Relaxed structures: Fm-3m TiC(100) on P2/c GdTaO4(11-1)

10 cells of TiC(100) on 2 of GdTaO4(11-1), with [01-3] along [101]; the film is strained by +2.0% and −2.1% in the plane and +0.2% along its normal. The learned potential PET-MAD placed the film on the substrate, for up to three pairs of terminations. DFT then relaxed up to 6 Å on each side of the interface, with the rest of the substrate held and the rest of the film rigid, and the same atoms of each slab alone.

The interface (60 C, 24 Gd, 96 O, 24 Ta and 60 Ti atoms), relaxed in r2SCAN+rVV10:
264
Lattice="6.959 0 0 -0.2777 13.4313 0 0 0 44.8" pbc="T T F"
O 2.691 3.651 7.059
O 6.031 10.367 7.059
O 5.067 6.422 7.373
O 1.448 13.138 7.373
O 6.576 4.017 7.493
O 2.958 10.733 7.493
O 4.558 0.164 7.801
O 0.94 6.879 7.801
O -0.021 1.599 8.179
Ta 1.391 2.983 8.197
Gd 3.042 6.039 8.196
O 3.32 8.315 8.179
Ta 4.731 9.698 8.197
Gd 6.383 12.755 8.196
Gd 4.833 2.495 8.275
Ta 6.455 5.742 8.318
Gd 1.214 9.211 8.275
Ta 2.837 12.458 8.318
O 2.727 2.035 9.141
O 6.067 8.75 9.141
O 1.343 4.57 9.249
O 4.684 11.286 9.249
O 4.663 4.595 9.28
O 1.045 11.311 9.28
O 6.349 6.176 10.269
O 2.73 12.892 10.269
O 2.987 6.365 10.446
O 6.328 13.08 10.446
O 5.127 2.012 10.481
O 1.509 8.728 10.481
O 0.88 2.491 11.13
O 4.221 9.207 11.13
Ta 4.647 5.11 11.174
Ta 1.028 11.825 11.174
Gd 2.999 1.565 11.312
Gd 6.339 8.281 11.312
Ta 6.493 1.282 11.54
Gd 1.168 4.823 11.461
Ta 2.875 7.997 11.54
Gd 4.509 11.539 11.461
O 3.285 3.913 11.609
O 6.626 10.629 11.609
O 6.024 4.366 12.205
O 2.406 11.082 12.205
O 1.217 0.072 12.261
O 4.557 6.788 12.261
O 4.766 0.2 12.44
O 1.148 6.915 12.44
O 6.367 1.757 13.458
O 2.748 8.473 13.458
O 2.957 1.885 13.636
O 6.298 8.6 13.636
O 1.49 4.307 13.692
O 4.831 11.022 13.692
O 4.215 4.76 14.326
O 0.597 11.476 14.326
Ta 4.662 0.689 14.357
Ta 1.044 7.405 14.357
Gd 6.332 3.861 14.49
Gd 2.714 10.577 14.49
Gd 1.182 0.369 14.586
Gd 4.523 7.085 14.586
Ta 2.853 3.542 14.719
O 6.64 6.186 14.75
Ta 6.193 10.257 14.719
O 3.021 12.902 14.75
O 4.558 2.346 15.439
O 2.406 6.64 15.383
O 0.939 9.062 15.439
O 5.747 13.355 15.383
O 1.148 2.474 15.617
O 4.489 9.189 15.617
O 2.748 4.031 16.636
O 6.089 10.746 16.636
O 6.298 4.158 16.814
O 2.679 10.874 16.814
O 4.831 6.58 16.87
O 1.212 13.296 16.87
O 4.215 0.318 17.504
Ta 1.044 2.963 17.535
O 0.597 7.034 17.504
Ta 4.384 9.679 17.535
Gd 2.714 6.135 17.668
Gd 6.054 12.851 17.668
Gd 4.523 2.643 17.764
Gd 0.905 9.359 17.764
O 6.64 1.744 17.928
Ta 6.193 5.815 17.897
O 3.021 8.46 17.928
Ta 2.575 12.531 17.897
O 2.406 2.198 18.561
O 0.939 4.62 18.617
O 5.747 8.913 18.561
O 4.28 11.335 18.617
O 4.488 4.747 18.796
O 0.87 11.463 18.796
O 6.089 6.305 19.814
O 2.471 13.02 19.814
O 2.664 6.415 19.992
O 1.237 8.911 20.027
O 6.032 13.168 20.024
O 4.846 2.135 20.088
O 0.611 2.562 20.695
Ta 4.39 5.236 20.736
O 3.932 9.337 20.694
Ta 0.797 11.931 20.719
Gd 2.73 1.654 20.837
Gd 6.065 8.43 20.849
Gd 0.864 4.97 20.858
Gd 4.305 11.641 20.998
Ta 6.208 1.379 21.139
Ta 2.568 8.112 21.062
O 6.404 10.73 21.099
O 3.035 4.017 21.318
O 5.741 4.439 21.719
O 4.292 6.902 21.763
O 2.171 11.255 21.805
O 0.903 0.102 21.86
O 0.816 7.075 21.865
O 4.473 0.362 22.058
O 1.165 4.759 23.011
O 2.416 8.601 22.956
O 2.518 1.944 23.092
O 6.216 1.853 23.093
O 5.999 8.679 23.118
O 4.737 11.135 23.253
Ta 2.593 3.762 23.747
O 4.025 4.965 23.83
Ta 0.773 7.318 23.829
Ta 4.4 0.844 23.978
Gd 2.651 10.712 24.034
Gd 0.86 0.275 24.141
Gd 6.139 3.994 24.112
Gd 4.276 7.253 24.095
O 0.462 11.396 24.211
O 6.298 6.233 24.378
Ta 5.944 10.175 24.453
O 2.718 13.129 24.515
O 4.242 2.6 24.792
O 5.442 13.266 24.79
O 2.219 6.773 24.874
O 0.389 8.763 25.026
O 4.159 9.372 24.984
O 1.33 3.561 25.101
C 6.047 10.332 26.794
C 3.208 11.585 26.946
Ti 4.134 2.855 27.034
C 6.169 3.546 26.97
C 3.377 4.867 27.016
Ti 2.616 6.859 27.034
C 4.718 7.513 26.963
Ti -0.123 8.24 27.045
Ti 3.95 9.586 26.983
Ti 5.297 12.354 27.029
C 0.431 13.001 27.001
Ti 2.768 0.187 27.11
C 4.827 0.874 27.102
C 2.039 2.123 27.098
Ti 1.301 4.188 27.052
Ti 5.457 5.571 27.146
C 0.554 6.218 27.084
C 1.937 8.947 27.088
Ti 1.166 10.958 27.125
Ti -0.032 1.539 27.214
C 2.779 0.17 29.202
Ti 4.831 0.864 29.226
C 6.917 1.536 29.216
Ti 2.05 2.21 29.227
C 4.109 2.877 29.201
Ti 6.178 3.556 29.235
C 1.304 4.209 29.203
Ti 3.369 4.879 29.207
C 5.448 5.557 29.192
Ti 0.577 6.23 29.212
C 2.641 6.902 29.183
Ti 4.704 7.589 29.187
C 6.78 8.264 29.163
Ti 1.911 8.908 29.193
C 3.996 9.587 29.173
Ti 6.022 10.259 29.186
C 1.153 10.94 29.166
Ti 3.248 11.598 29.203
C 5.303 12.265 29.153
Ti 0.422 12.936 29.225
C 4.712 7.572 31.342
C 1.898 8.922 31.348
Ti 3.973 9.59 31.349
C 6.049 10.26 31.332
C 3.236 11.596 31.34
C 0.419 12.944 31.347
Ti 2.775 0.183 31.357
C 4.848 0.854 31.362
Ti 6.922 1.527 31.376
C 2.038 2.198 31.362
Ti 4.113 2.875 31.361
C 6.185 3.545 31.352
Ti 1.3 4.217 31.363
C 3.374 4.891 31.353
Ti 5.447 5.57 31.361
C 0.562 6.236 31.353
Ti 2.64 6.901 31.353
Ti 6.785 8.249 31.35
Ti 1.161 10.923 31.358
Ti 5.31 12.272 31.357
C 2.776 0.185 33.522
Ti 4.849 0.858 33.514
C 6.923 1.528 33.522
Ti 2.038 2.202 33.514
C 4.112 2.871 33.522
Ti 6.186 3.545 33.514
C 1.3 4.214 33.522
Ti 3.374 4.888 33.514
C 5.448 5.557 33.522
Ti 0.563 6.231 33.514
C 2.637 6.901 33.522
Ti 4.71 7.574 33.514
C 6.784 8.244 33.522
Ti 1.899 8.917 33.514
C 3.973 9.587 33.522
Ti 6.047 10.26 33.514
C 1.162 10.93 33.522
Ti 3.235 11.604 33.514
C 5.309 12.273 33.522
Ti 0.424 12.947 33.514
Ti 2.776 0.187 35.659
C 4.848 0.857 35.676
Ti 6.923 1.53 35.659
C 2.036 2.2 35.676
Ti 4.112 2.873 35.659
C 6.184 3.543 35.676
Ti 1.301 4.217 35.659
C 3.373 4.886 35.676
Ti 5.448 5.56 35.659
C 0.561 6.23 35.676
Ti 2.637 6.903 35.659
C 4.709 7.573 35.676
Ti 6.785 8.246 35.659
C 1.897 8.916 35.676
Ti 3.973 9.589 35.659
C 6.045 10.259 35.676
Ti 1.162 10.932 35.659
C 3.234 11.602 35.676
Ti 5.309 12.275 35.659
C 0.422 12.945 35.676
Ti 4.849 0.858 37.749
Ti 2.038 2.201 37.749
Ti 6.186 3.545 37.749
Ti 3.374 4.888 37.749
Ti 0.563 6.231 37.749
Ti 4.71 7.574 37.749
Ti 1.899 8.917 37.749
Ti 6.047 10.26 37.749
Ti 3.235 11.603 37.749
Ti 0.424 12.946 37.749
C 2.775 0.187 37.849
C 6.923 1.53 37.849
C 4.112 2.873 37.849
C 1.3 4.216 37.849
C 5.448 5.559 37.849
C 2.636 6.902 37.849
C 6.784 8.245 37.849
C 3.973 9.588 37.849
C 1.161 10.932 37.849
C 5.309 12.275 37.849

The strained slab of Fm-3m TiC(100) alone (60 C and 60 Ti atoms), relaxed in r2SCAN+rVV10:
120
Lattice="6.959 0 0 -0.2777 13.4313 0 0 0 24" pbc="T T F"
C 4.848 0.833 6.573
C 2.036 2.176 6.572
C 6.184 3.52 6.572
C 3.373 4.863 6.573
C 0.561 6.206 6.573
C 4.709 7.549 6.572
C 1.898 8.892 6.573
C 6.045 10.235 6.573
C 3.234 11.578 6.572
C 0.422 12.921 6.572
Ti 2.774 0.162 6.677
Ti 6.922 1.505 6.677
Ti 4.111 2.848 6.677
Ti 1.299 4.191 6.677
Ti 5.447 5.535 6.677
Ti 2.635 6.878 6.677
Ti 6.783 8.221 6.677
Ti 3.972 9.564 6.677
Ti 1.16 10.907 6.677
Ti 5.308 12.25 6.677
C 2.774 0.162 8.75
C 6.922 1.505 8.75
C 4.111 2.848 8.75
C 1.299 4.191 8.75
C 5.447 5.534 8.75
C 2.635 6.878 8.75
C 6.783 8.22 8.75
C 3.972 9.564 8.75
C 1.16 10.907 8.75
C 5.308 12.25 8.75
Ti 4.848 0.833 8.783
Ti 2.037 2.176 8.783
Ti 6.184 3.52 8.783
Ti 3.373 4.863 8.783
Ti 0.562 6.206 8.783
Ti 4.709 7.549 8.783
Ti 1.898 8.892 8.783
Ti 6.045 10.235 8.783
Ti 3.234 11.578 8.783
Ti 0.423 12.922 8.783
Ti 2.774 0.161 10.928
C 4.848 0.833 10.91
Ti 6.922 1.504 10.928
C 2.037 2.176 10.91
Ti 4.111 2.847 10.928
C 6.184 3.519 10.91
Ti 1.299 4.191 10.928
C 3.373 4.862 10.91
Ti 5.447 5.534 10.928
C 0.562 6.205 10.91
Ti 2.635 6.877 10.928
C 4.709 7.549 10.91
Ti 6.783 8.22 10.928
C 1.898 8.892 10.91
Ti 3.972 9.563 10.928
C 6.046 10.235 10.91
Ti 1.16 10.906 10.928
C 3.234 11.578 10.91
Ti 5.308 12.249 10.928
C 0.423 12.921 10.91
C 2.775 0.16 13.087
Ti 4.848 0.834 13.079
C 6.922 1.503 13.087
Ti 2.037 2.177 13.079
C 4.111 2.846 13.087
Ti 6.185 3.52 13.079
C 1.3 4.189 13.087
Ti 3.373 4.863 13.079
C 5.447 5.532 13.087
Ti 0.562 6.206 13.079
C 2.636 6.876 13.087
Ti 4.71 7.549 13.079
C 6.783 8.219 13.087
Ti 1.898 8.892 13.079
C 3.972 9.562 13.087
Ti 6.046 10.235 13.079
C 1.161 10.905 13.087
Ti 3.234 11.579 13.079
C 5.308 12.248 13.087
Ti 0.423 12.922 13.079
Ti 2.775 0.162 15.224
C 4.847 0.832 15.241
Ti 6.923 1.506 15.224
C 2.035 2.175 15.241
Ti 4.111 2.849 15.224
C 6.183 3.518 15.241
Ti 1.3 4.192 15.224
C 3.372 4.862 15.241
Ti 5.447 5.535 15.224
C 0.56 6.205 15.241
Ti 2.636 6.878 15.224
C 4.708 7.548 15.241
Ti 6.784 8.221 15.224
C 1.897 8.891 15.241
Ti 3.972 9.564 15.224
C 6.044 10.234 15.241
Ti 1.161 10.907 15.224
C 3.233 11.577 15.241
Ti 5.308 12.251 15.224
C 0.421 12.92 15.241
Ti 4.848 0.833 17.313
Ti 2.037 2.176 17.313
Ti 6.185 3.52 17.313
Ti 3.373 4.863 17.313
Ti 0.562 6.206 17.313
Ti 4.71 7.549 17.313
Ti 1.898 8.892 17.313
Ti 6.046 10.235 17.313
Ti 3.234 11.578 17.313
Ti 0.423 12.922 17.313
C 2.774 0.162 17.413
C 6.922 1.505 17.413
C 4.111 2.848 17.413
C 1.299 4.191 17.413
C 5.447 5.534 17.413
C 2.635 6.877 17.413
C 6.783 8.22 17.413
C 3.972 9.564 17.413
C 1.16 10.907 17.413
C 5.308 12.25 17.413
